Relaxed point defects in YSiTe3 (P-31m)

Each is one defect in a periodic cell, named by the atoms that it adds and removes. Nearby atoms may have rearranged, and its site needn't be the most stable one. Unless it was free, the lattice is the bulk crystal's, which may come from another functional.

One Te vacancy (Si12Te35Y12), relaxed in HSE06+D3(BJ):
59
Lattice="0 12.3309 0 10.6789 -6.1655 0 0 0 -13.9971" pbc="T T T"
Y 7.185 -4.112 -13.901
Y 7.185 4.112 -13.901
Si 0.555 0 -12.83
Si 7.074 0 -12.824
Si 3.592 6.165 -12.81
Te 9.687 -4.195 -12.136
Te 9.45 0 -12.062
Te 9.687 4.195 -12.136
Te 5.843 -2.038 -12.049
Te 5.843 2.038 -12.049
Te 2.34 4.133 -12.039
Te 5.953 6.165 -11.997
Te 2.34 8.198 -12.039
Te 8.313 -2.061 -8.933
Te 4.757 0 -8.905
Te 1.221 2.036 -8.941
Te 8.313 2.061 -8.933
Te 4.75 4.111 -8.911
Te 1.196 6.165 -8.921
Te 8.323 6.165 -8.926
Te 4.75 8.22 -8.911
Te 1.221 10.295 -8.941
Si 0.016 0 -8.137
Si 7.137 0 -8.139
Si 3.565 6.165 -8.126
Y 7.13 -4.112 -6.986
Y 3.572 -2.054 -6.973
Y 3.572 2.054 -6.973
Y 0.015 4.098 -7.003
Y 7.13 4.112 -6.986
Y 0.015 8.233 -7.003
Si 0.014 0 -5.844
Si 7.138 0 -5.847
Si 3.566 6.165 -5.837
Te 9.504 -4.112 -5.057
Te 9.513 0 -5.068
Te 9.504 4.112 -5.057
Te 5.949 -2.048 -5.047
Te 2.379 0 -5.042
Te 5.949 2.048 -5.047
Te 2.381 4.111 -5.048
Te 5.937 6.165 -5.045
Te 2.381 8.22 -5.048
Te 1.166 2.064 -1.955
Te 1.166 10.267 -1.955
Te 8.26 -2.051 -1.909
Te 4.672 0 -1.86
Te 8.26 2.051 -1.909
Te 4.782 4.108 -1.861
Te 1.22 6.165 -1.932
Te 8.3 6.165 -1.879
Te 4.782 8.223 -1.861
Si -0.001 0 -1.059
Si 7.076 0 -1.115
Si 3.569 6.165 -1.104
Y 10.659 -2.043 -0.011
Y 10.659 2.043 -0.011
Y 3.493 2.109 -0.01
Y 3.493 10.221 -0.01
